Relaxed structures from a DFT study of Hf on Al's site at the 1/2⟨110⟩ edge dislocation in Al (Fm-3m)

They can include metastable forms and reference structures, such as a clean host or a free molecule. Learned potentials proposed many of the starting structures, and made any amorphous part.

The defect in the dipole's cell (Al743Hf), relaxed in PBEsol with the first 508 atoms held:
744
Lattice="44.2214 0 0 0.0733 27.8419 2.4589 0 0 9.8355" pbc="T T T"
Al 5.705 1.381 0.748
Al 17.616 1.38 0.744
Al 8.663 1.494 0.717
Al 11.652 1.538 0.703
Al 14.649 1.497 0.713
Al 23.516 1.069 0.798
Al 44.054 1.094 0.795
Al 2.763 1.239 0.775
Al 20.571 1.227 0.774
Al 29.549 7.71 0.784
Al 32.38 7.662 0.786
Al 35.214 7.672 0.785
Al 38.047 7.735 0.78
Al 26.724 7.805 0.781
Al 40.875 7.838 0.775
Al 23.913 7.932 0.781
Al 43.688 7.966 0.775
Al 2.254 8.104 0.787
Al 21.132 8.079 0.795
Al 18.395 8.247 0.841
Al 4.997 8.258 0.827
Al 7.69 8.405 0.917
Al 15.707 8.394 0.939
Al 10.361 8.413 1.019
Al 13.035 8.398 1.031
Al 7.086 3.719 1.524
Al 16.238 3.718 1.517
Al 10.112 3.793 1.476
Al 13.195 3.79 1.47
Al 1.188 3.435 1.587
Al 22.164 3.411 1.589
Al 4.118 3.578 1.564
Al 19.221 3.568 1.561
Al 30.992 10.008 1.591
Al 33.796 9.988 1.591
Al 36.602 10.023 1.591
Al 28.193 10.083 1.593
Al 39.405 10.11 1.591
Al 25.406 10.202 1.598
Al 42.198 10.234 1.595
Al 0.751 10.38 1.605
Al 22.637 10.352 1.61
Al 3.505 10.539 1.625
Al 19.889 10.521 1.634
Al 22.864 17.443 1.628
Al 0.529 17.454 1.637
Al 3.306 17.599 1.646
Al 20.097 17.596 1.641
Al 6.101 17.719 1.649
Al 17.312 17.719 1.646
Al 8.904 17.8 1.65
Al 11.71 17.828 1.65
Al 14.514 17.8 1.649
Al 6.241 10.697 1.658
Al 17.155 10.689 1.668
Al 8.977 10.79 1.696
Al 11.7 10.8 1.716
Al 14.421 10.78 1.704
Al 11.655 6.036 2.095
Al 8.524 6.027 2.199
Al 14.783 6.018 2.173
Al 5.454 5.922 2.335
Al 17.883 5.912 2.322
Al 26.625 5.492 2.425
Al 40.967 5.527 2.42
Al 23.745 5.62 2.411
Al 43.842 5.652 2.407
Al 2.512 5.784 2.388
Al 20.845 5.761 2.386
Al 32.405 12.326 2.394
Al 35.186 12.332 2.396
Al 29.626 12.377 2.4
Al 37.968 12.394 2.403
Al 26.855 12.482 2.41
Al 40.745 12.508 2.413
Al 24.095 12.63 2.425
Al 43.51 12.657 2.426
Al 2.047 12.819 2.445
Al 21.346 12.799 2.448
Al 1.468 26.739 2.443
Al 22.008 26.727 2.445
Al 4.394 26.88 2.424
Al 19.069 26.879 2.423
Al 7.321 27.003 2.404
Al 16.133 27.007 2.401
Al 4.802 12.976 2.467
Al 18.598 12.964 2.473
Al 7.563 13.094 2.491
Al 10.326 13.146 2.512
Al 13.083 13.143 2.515
Al 15.841 13.085 2.497
Al 1.818 19.867 2.466
Al 21.592 19.866 2.459
Al 4.633 19.992 2.464
Al 18.784 19.995 2.46
Al 7.463 20.091 2.46
Al 10.297 20.148 2.455
Al 13.13 20.15 2.454
Al 15.961 20.096 2.456
Al 22.045 1.147 3.245
Al 1.297 1.166 3.244
Al 4.233 1.311 3.221
Al 19.095 1.305 3.219
Al 7.181 1.444 3.191
Al 16.135 1.446 3.186
Al 10.153 1.526 3.166
Al 13.155 1.528 3.164
Al 30.964 7.679 3.245
Al 33.797 7.66 3.245
Al 36.631 7.697 3.241
Al 28.135 7.753 3.241
Al 39.463 7.782 3.236
Al 25.316 7.866 3.239
Al 42.284 7.9 3.233
Al 0.865 8.034 3.237
Al 22.517 8.003 3.244
Al 25.527 14.91 3.235
Al 42.077 14.936 3.246
Al 3.632 8.179 3.261
Al 19.757 8.16 3.271
Al 6.349 8.34 3.325
Al 17.047 8.333 3.343
Al 0.611 15.098 3.266
Al 22.78 15.08 3.26
Al 20.027 15.244 3.281
Al 3.373 15.255 3.282
Al 6.145 15.385 3.292
Al 17.263 15.379 3.293
Al 8.927 15.467 3.3
Al 11.709 15.494 3.305
Al 14.488 15.464 3.302
Al 3.112 22.243 3.283
Al 20.329 22.245 3.282
Al 5.983 22.359 3.272
Al 8.851 22.444 3.263
Al 14.583 22.448 3.261
Al 17.453 22.364 3.269
Al 11.717 22.477 3.258
Al 9.027 8.428 3.433
Al 11.697 8.394 3.499
Al 14.37 8.41 3.452
Al 11.652 3.796 3.923
Al 2.65 3.506 4.036
Al 20.697 3.488 4.035
Al 17.735 3.647 4
Al 5.596 3.651 4.005
Al 8.59 3.769 3.958
Al 14.726 3.768 3.95
Al 32.394 9.991 4.05
Al 35.199 9.999 4.049
Al 38.005 10.061 4.05
Al 23.627 3.337 4.059
Al 43.952 3.366 4.055
Al 29.592 10.04 4.051
Al 26.798 10.138 4.054
Al 40.803 10.168 4.051
Al 24.019 10.274 4.062
Al 43.587 10.305 4.057
Al 21.261 10.434 4.079
Al 2.13 10.458 4.072
Al 4.874 10.62 4.099
Al 18.521 10.609 4.109
Al 15.787 10.747 4.146
Al 7.609 10.757 4.136
Al 24.239 17.359 4.075
Al 43.371 17.377 4.088
Al 1.915 17.529 4.102
Al 21.483 17.522 4.095
Al 4.702 17.663 4.107
Al 18.706 17.662 4.103
Al 7.502 17.765 4.108
Al 10.307 17.821 4.109
Al 13.113 17.821 4.108
Al 15.914 17.766 4.107
Al 1.567 24.467 4.101
Al 21.895 24.46 4.102
Al 4.472 24.598 4.084
Al 18.979 24.6 4.082
Al 7.372 24.71 4.068
Al 16.072 24.715 4.065
Al 10.271 24.779 4.057
Al 13.17 24.782 4.056
Al 10.341 10.801 4.169
Al 13.059 10.794 4.173
Al 10.096 6.039 4.586
Al 13.213 6.032 4.57
Al 6.968 5.985 4.738
Al 16.353 5.978 4.715
Al 19.376 5.836 4.822
Al 3.973 5.853 4.828
Al 11.724 27.094 4.846
Al 25.187 5.554 4.878
Al 42.403 5.588 4.873
Al 1.063 5.718 4.858
Al 22.299 5.689 4.859
Al 31.015 12.344 4.855
Al 33.795 12.322 4.853
Al 28.239 12.423 4.863
Al 36.577 12.356 4.858
Al 39.358 12.445 4.867
Al 25.473 12.552 4.875
Al 42.129 12.58 4.878
Al 0.669 12.738 4.894
Al 22.72 12.714 4.894
Al 3.424 12.899 4.914
Al 19.973 12.884 4.919
Al 6.181 13.042 4.938
Al 17.221 13.032 4.944
Al 0.419 19.799 4.922
Al 22.986 19.793 4.912
Al 3.223 19.931 4.925
Al 20.191 19.933 4.919
Al 6.047 20.046 4.921
Al 17.374 20.05 4.917
Al 8.88 20.126 4.916
Al 14.546 20.129 4.914
Al 11.713 20.156 4.913
Al 2.931 26.811 4.892
Al 20.538 26.804 4.893
Al 5.857 26.946 4.872
Al 17.601 26.947 4.871
Al 8.787 27.05 4.854
Al 14.664 27.054 4.852
Al 8.945 13.128 4.961
Al 14.462 13.121 4.967
Al 11.705 13.151 4.976
Al 8.663 1.494 5.635
Al 11.652 1.538 5.621
Al 14.649 1.497 5.631
Al 23.516 1.069 5.716
Al 44.054 1.094 5.713
Al 2.763 1.239 5.692
Al 20.571 1.227 5.692
Al 5.705 1.381 5.666
Al 17.616 1.38 5.662
Al 29.549 7.71 5.702
Al 32.38 7.662 5.704
Al 35.214 7.672 5.702
Al 38.047 7.735 5.698
Al 26.724 7.805 5.698
Al 40.875 7.838 5.693
Al 23.913 7.932 5.698
Al 43.688 7.966 5.693
Al 2.254 8.104 5.704
Al 21.132 8.079 5.712
Al 4.997 8.258 5.745
Al 26.903 14.833 5.681
Al 24.154 14.994 5.707
Al 43.454 15.017 5.716
Al 1.99 15.178 5.734
Al 21.405 15.164 5.73
Al 4.758 15.325 5.746
Al 18.647 15.317 5.747
Al 1.674 22.179 5.749
Al 21.772 22.178 5.749
Al 4.548 22.304 5.736
Al 18.89 22.308 5.734
Al 7.418 22.407 5.726
Al 16.018 22.412 5.723
Al 10.284 22.468 5.719
Al 13.15 22.47 5.718
Al 18.395 8.247 5.759
Al 7.69 8.405 5.835
Al 7.536 15.433 5.756
Al 15.876 15.428 5.757
Al 10.318 15.488 5.762
Al 13.099 15.486 5.763
Al 10.361 8.413 5.937
Al 13.035 8.397 5.948
Al 15.707 8.394 5.856
Al 7.086 3.719 6.442
Al 16.238 3.718 6.435
Al 10.112 3.792 6.393
Al 13.195 3.789 6.388
Al 1.188 3.435 6.505
Al 22.164 3.411 6.507
Al 4.118 3.578 6.481
Al 19.221 3.568 6.479
Al 30.992 10.008 6.509
Al 33.796 9.988 6.508
Al 36.602 10.023 6.508
Al 28.193 10.083 6.511
Al 39.405 10.11 6.509
Al 25.406 10.202 6.516
Al 42.198 10.234 6.512
Al 0.751 10.38 6.522
Al 22.637 10.352 6.528
Al 3.505 10.539 6.543
Al 22.864 17.443 6.545
Al 20.435 24.532 6.55
Al 5.922 24.658 6.534
Al 17.525 24.662 6.532
Al 8.822 24.752 6.52
Al 11.72 24.79 6.514
Al 14.621 24.756 6.518
Al 19.889 10.521 6.552
Al 6.241 10.697 6.576
Al 17.155 10.689 6.586
Al 8.977 10.79 6.614
Al 11.7 10.8 6.634
Al 14.421 10.78 6.622
Al 0.529 17.454 6.555
Al 3.306 17.599 6.564
Al 20.097 17.596 6.559
Al 6.101 17.719 6.567
Al 17.312 17.719 6.564
Al 8.904 17.8 6.567
Al 11.71 17.828 6.567
Al 14.514 17.8 6.566
Al 3.02 24.534 6.551
Al 11.655 6.036 7.013
Al 8.525 6.027 7.116
Al 14.782 6.018 7.09
Al 17.883 5.912 7.24
Al 26.625 5.492 7.343
Al 40.967 5.527 7.338
Al 23.745 5.62 7.328
Al 43.842 5.652 7.325
Al 2.512 5.784 7.306
Al 20.845 5.761 7.304
Al 5.454 5.922 7.253
Al 32.405 12.326 7.312
Al 35.186 12.332 7.314
Al 29.626 12.377 7.318
Al 37.968 12.394 7.321
Al 26.855 12.481 7.327
Al 40.745 12.508 7.331
Al 24.095 12.63 7.343
Al 43.51 12.657 7.344
Al 4.394 26.88 7.342
Al 19.069 26.879 7.341
Al 7.321 27.003 7.321
Al 16.133 27.007 7.319
Al 10.255 27.081 7.307
Al 13.195 27.084 7.307
Al 2.047 12.819 7.362
Al 21.346 12.799 7.365
Al 4.802 12.976 7.385
Al 18.598 12.964 7.391
Al 7.563 13.094 7.408
Al 10.326 13.146 7.43
Al 13.083 13.143 7.433
Al 15.841 13.085 7.415
Al 1.818 19.867 7.383
Al 21.592 19.866 7.376
Al 4.633 19.992 7.382
Al 18.784 19.995 7.377
Al 7.463 20.091 7.377
Al 10.297 20.148 7.373
Al 13.13 20.15 7.372
Al 15.961 20.096 7.374
Al 1.468 26.739 7.361
Al 22.008 26.727 7.363
Al 4.233 1.311 8.139
Al 19.095 1.305 8.136
Al 7.181 1.444 8.108
Al 16.135 1.446 8.104
Al 10.153 1.526 8.083
Al 13.154 1.528 8.081
Al 22.045 1.147 8.163
Al 1.297 1.166 8.161
Al 30.964 7.68 8.162
Al 33.797 7.66 8.162
Al 36.631 7.697 8.159
Al 28.135 7.753 8.158
Al 39.463 7.782 8.153
Al 25.316 7.866 8.156
Al 42.284 7.9 8.15
Al 0.865 8.034 8.155
Al 22.518 8.003 8.161
Al 3.632 8.179 8.178
Al 19.757 8.159 8.188
Al 6.349 8.34 8.242
Al 25.527 14.91 8.153
Al 42.077 14.936 8.164
Al 0.611 15.098 8.184
Al 22.78 15.08 8.178
Al 20.027 15.244 8.198
Al 3.373 15.255 8.199
Al 6.145 15.385 8.21
Al 17.263 15.379 8.211
Al 8.927 15.467 8.218
Al 11.709 15.494 8.223
Al 14.488 15.464 8.22
Al 3.112 22.243 8.201
Al 20.329 22.245 8.2
Al 5.983 22.359 8.19
Al 8.851 22.444 8.18
Al 14.583 22.448 8.178
Al 17.453 22.364 8.187
Al 11.717 22.477 8.176
Al 17.047 8.334 8.26
Al 9.026 8.428 8.35
Al 11.697 8.394 8.416
Al 14.37 8.41 8.369
Al 11.652 3.796 8.841
Al 17.735 3.647 8.917
Al 5.597 3.651 8.922
Al 8.59 3.769 8.875
Al 14.726 3.768 8.867
Al 23.627 3.337 8.976
Al 43.952 3.366 8.972
Al 2.649 3.506 8.953
Al 20.697 3.488 8.953
Al 29.592 10.04 8.968
Al 32.394 9.991 8.967
Al 35.199 9.999 8.967
Al 26.798 10.138 8.971
Al 38.005 10.061 8.967
Al 40.803 10.168 8.969
Al 24.019 10.274 8.979
Al 43.587 10.305 8.975
Al 21.261 10.434 8.996
Al 2.13 10.458 8.99
Al 4.874 10.62 9.017
Al 18.522 10.609 9.026
Al 24.239 17.359 8.993
Al 43.371 17.377 9.005
Al 1.915 17.529 9.019
Al 21.483 17.522 9.012
Al 4.702 17.663 9.024
Al 18.706 17.662 9.021
Al 7.502 17.765 9.025
Al 10.307 17.821 9.026
Al 13.113 17.821 9.025
Al 15.914 17.766 9.024
Al 1.567 24.467 9.018
Al 21.895 24.46 9.019
Al 4.472 24.598 9.001
Al 18.979 24.6 8.999
Al 7.372 24.71 8.985
Al 16.072 24.715 8.983
Al 10.271 24.779 8.975
Al 13.17 24.782 8.974
Al 15.787 10.747 9.063
Al 7.609 10.757 9.053
Al 10.341 10.801 9.086
Al 13.059 10.794 9.09
Al 10.095 6.039 9.503
Al 13.213 6.032 9.488
Al 16.352 5.978 9.631
Al 19.376 5.836 9.739
Al 3.973 5.853 9.745
Al 6.968 5.985 9.654
Al 25.187 5.554 9.795
Al 42.403 5.588 9.79
Al 1.063 5.718 9.775
Al 22.299 5.689 9.777
Al 31.015 12.344 9.772
Al 33.795 12.322 9.77
Al 28.239 12.423 9.78
Al 36.577 12.356 9.776
Al 39.358 12.445 9.784
Al 25.473 12.552 9.792
Al 42.129 12.58 9.795
Al 0.669 12.738 9.811
Al 22.72 12.714 9.812
Al 3.424 12.899 9.832
Al 19.973 12.884 9.837
Al 0.419 19.799 9.839
Al 22.986 19.793 9.829
Al 3.223 19.932 9.842
Al 20.191 19.933 9.836
Al 6.047 20.046 9.838
Al 17.374 20.05 9.834
Al 8.88 20.126 9.833
Al 14.546 20.129 9.831
Al 11.713 20.156 9.83
Al 2.931 26.811 9.81
Al 20.538 26.804 9.81
Al 5.857 26.946 9.79
Al 17.601 26.948 9.788
Al 8.787 27.05 9.771
Al 11.724 27.094 9.764
Al 14.664 27.054 9.77
Al 6.181 13.042 9.855
Al 17.221 13.032 9.861
Al 8.945 13.128 9.878
Al 14.462 13.122 9.884
Al 11.705 13.151 9.893
Al 26.903 14.833 10.599
Al 24.154 14.994 10.624
Al 43.454 15.017 10.633
Al 21.405 15.164 10.648
Al 7.418 22.407 10.643
Al 16.018 22.412 10.64
Al 10.284 22.468 10.636
Al 13.15 22.47 10.635
Al 1.99 15.178 10.651
Al 4.758 15.325 10.664
Al 18.647 15.317 10.664
Al 7.536 15.433 10.673
Al 15.876 15.428 10.674
Al 10.318 15.488 10.68
Al 13.099 15.486 10.681
Al 1.674 22.179 10.666
Al 21.772 22.178 10.667
Al 4.548 22.304 10.654
Al 18.89 22.308 10.651
Al 17.525 24.662 11.449
Al 8.822 24.751 11.437
Al 11.72 24.79 11.431
Al 14.621 24.756 11.435
Al 3.02 24.534 11.468
Al 20.435 24.532 11.468
Al 5.922 24.658 11.452
Al 10.255 27.081 12.225
Al 13.195 27.084 12.224
Al 32.324 0.728 0.847
Al 35.271 0.738 0.846
Al 29.374 0.809 0.839
Al 38.215 0.836 0.834
Al 26.453 0.921 0.819
Al 41.129 0.953 0.814
Al 31.075 17.022 1.536
Al 33.797 17.012 1.527
Al 33.798 3.019 1.645
Al 27.992 3.143 1.63
Al 30.899 3.051 1.643
Al 36.695 3.071 1.639
Al 39.599 3.175 1.624
Al 25.083 3.267 1.61
Al 42.501 3.299 1.604
Al 36.523 17.025 1.552
Al 28.344 17.109 1.571
Al 39.257 17.137 1.591
Al 25.611 17.273 1.602
Al 41.994 17.298 1.618
Al 32.458 19.412 2.193
Al 35.127 19.395 2.219
Al 29.78 19.407 2.298
Al 37.807 19.419 2.343
Al 32.366 5.341 2.442
Al 29.498 5.394 2.435
Al 35.229 5.35 2.44
Al 38.097 5.42 2.431
Al 27.097 19.545 2.391
Al 40.503 19.578 2.422
Al 24.369 19.715 2.443
Al 43.251 19.728 2.457
Al 30.844 26.343 2.516
Al 33.874 26.276 2.525
Al 27.899 26.425 2.492
Al 36.895 26.363 2.509
Al 39.828 26.457 2.482
Al 24.953 26.568 2.467
Al 42.761 26.594 2.461
Al 31.038 14.679 3.19
Al 33.797 14.662 3.183
Al 36.558 14.688 3.2
Al 28.278 14.768 3.211
Al 39.322 14.789 3.223
Al 33.798 0.726 3.328
Al 27.924 0.85 3.29
Al 30.858 0.751 3.303
Al 36.736 0.774 3.299
Al 39.662 0.883 3.284
Al 24.984 0.994 3.266
Al 42.592 1.024 3.262
Al 26.134 21.956 3.334
Al 41.56 21.978 3.319
Al 0.233 22.114 3.297
Al 23.219 22.108 3.301
Al 38.557 21.859 3.414
Al 29.207 21.842 3.47
Al 32.204 21.713 3.591
Al 35.569 21.716 3.55
Al 32.432 17.002 3.983
Al 35.162 17 3.992
Al 29.708 17.051 4.01
Al 37.892 17.066 4.03
Al 26.975 17.186 4.045
Al 32.347 3.031 4.103
Al 35.249 3.043 4.102
Al 29.447 3.089 4.092
Al 38.145 3.117 4.086
Al 26.541 3.198 4.077
Al 41.046 3.231 4.071
Al 40.626 17.216 4.062
Al 39.947 24.186 4.143
Al 24.827 24.308 4.125
Al 42.872 24.329 4.119
Hf 33.88 23.927 4.194
Al 30.854 24.048 4.219
Al 36.9 24.062 4.203
Al 27.77 24.152 4.153
Al 33.794 19.349 4.659
Al 31.123 19.383 4.709
Al 36.464 19.371 4.753
Al 28.451 19.472 4.807
Al 39.145 19.501 4.849
Al 33.797 5.343 4.897
Al 28.062 5.439 4.89
Al 30.931 5.364 4.896
Al 36.664 5.383 4.893
Al 39.532 5.47 4.885
Al 25.745 19.636 4.881
Al 41.866 19.658 4.902
Al 26.426 26.496 4.944
Al 41.294 26.526 4.935
Al 23.481 26.649 4.915
Al 44.224 26.668 4.91
Al 29.405 26.348 4.961
Al 32.396 26.287 4.99
Al 35.353 26.295 4.985
Al 38.329 26.378 4.952
Al 32.42 14.667 5.646
Al 38.203 0.826 5.745
Al 26.453 0.918 5.735
Al 41.129 0.951 5.728
Al 29.658 14.715 5.661
Al 35.175 14.671 5.651
Al 37.941 14.728 5.672
Al 40.7 14.858 5.693
Al 32.329 0.737 5.783
Al 29.389 0.797 5.751
Al 35.266 0.75 5.781
Al 27.625 21.89 5.838
Al 40.092 21.914 5.81
Al 24.676 22.038 5.777
Al 43.008 22.051 5.767
Al 33.894 21.724 6.043
Al 30.694 21.76 6.027
Al 37.087 21.766 5.961
Al 33.796 17.013 6.449
Al 27.993 3.141 6.542
Al 39.597 3.174 6.536
Al 25.086 3.265 6.526
Al 42.498 3.297 6.521
Al 31.079 17.019 6.457
Al 36.521 17.021 6.472
Al 28.345 17.11 6.483
Al 39.257 17.135 6.503
Al 25.611 17.273 6.52
Al 41.995 17.297 6.536
Al 33.798 3.034 6.567
Al 30.899 3.057 6.557
Al 36.696 3.077 6.552
Al 29.3 24.079 6.627
Al 38.432 24.107 6.613
Al 26.302 24.235 6.606
Al 41.408 24.261 6.594
Al 0.11 24.398 6.566
Al 23.359 24.384 6.57
Al 32.351 24.001 6.705
Al 35.42 24.004 6.688
Al 32.46 19.418 7.122
Al 35.131 19.39 7.147
Al 29.783 19.395 7.222
Al 38.098 5.422 7.348
Al 37.809 19.409 7.269
Al 27.101 19.548 7.311
Al 40.504 19.577 7.342
Al 32.365 5.344 7.357
Al 29.497 5.396 7.353
Al 35.23 5.354 7.355
Al 24.37 19.718 7.358
Al 43.251 19.731 7.372
Al 30.902 26.305 7.441
Al 36.84 26.329 7.432
Al 27.924 26.412 7.405
Al 39.803 26.445 7.393
Al 24.951 26.572 7.387
Al 42.762 26.597 7.382
Al 33.878 26.279 7.476
Al 31.04 14.686 8.112
Al 33.797 14.663 8.107
Al 36.556 14.693 8.122
Al 28.279 14.767 8.128
Al 39.321 14.787 8.141
Al 33.798 0.73 8.234
Al 30.843 0.773 8.221
Al 36.749 0.794 8.217
Al 27.911 0.861 8.2
Al 39.675 0.894 8.194
Al 24.982 0.993 8.186
Al 42.595 1.024 8.181
Al 41.552 21.982 8.245
Al 0.237 22.114 8.213
Al 23.215 22.108 8.216
Al 38.599 21.839 8.327
Al 26.147 21.962 8.265
Al 29.147 21.819 8.379
Al 32.347 21.781 8.518
Al 35.435 21.77 8.482
Al 32.441 17.023 8.906
Al 35.155 17.017 8.915
Al 29.712 17.051 8.93
Al 37.889 17.065 8.949
Al 32.351 3.034 9.023
Al 35.245 3.044 9.02
Al 29.443 3.095 9.011
Al 38.15 3.123 9.006
Al 26.539 3.201 8.995
Al 41.049 3.235 8.989
Al 26.979 17.185 8.963
Al 40.623 17.214 8.981
Al 24.821 24.308 9.042
Al 42.878 24.328 9.036
Al 30.781 24.035 9.114
Al 36.961 24.052 9.096
Al 27.788 24.155 9.083
Al 39.932 24.185 9.067
Al 33.889 24.029 9.166
Al 31.126 19.399 9.613
Al 33.798 19.453 9.573
Al 36.464 19.383 9.656
Al 28.445 19.46 9.728
Al 33.798 5.339 9.817
Al 28.062 5.441 9.809
Al 30.932 5.362 9.815
Al 36.663 5.38 9.811
Al 39.533 5.472 9.804
Al 39.149 19.492 9.767
Al 25.74 19.635 9.797
Al 41.871 19.657 9.819
Al 41.293 26.524 9.847
Al 23.476 26.648 9.834
Al 44.229 26.667 9.83
Al 32.355 26.3 9.924
Al 35.391 26.312 9.921
Al 29.378 26.364 9.879
Al 38.354 26.393 9.867
Al 26.427 26.493 9.857
Al 29.659 14.718 10.577
Al 32.419 14.664 10.561
Al 35.175 14.667 10.567
Al 37.94 14.732 10.59
Al 40.7 14.858 10.611
Al 40.053 21.919 10.748
Al 24.671 22.032 10.688
Al 43.01 22.046 10.681
Al 37.034 21.793 10.838
Al 27.676 21.894 10.79
Al 30.734 21.785 10.891
Al 33.877 21.817 11.079
Al 26.298 24.225 11.51
Al 41.41 24.254 11.502
Al 0.11 24.397 11.486
Al 23.36 24.384 11.49
Al 32.283 24.042 11.583
Al 35.471 24.046 11.573
Al 29.309 24.1 11.579
Al 38.427 24.126 11.558
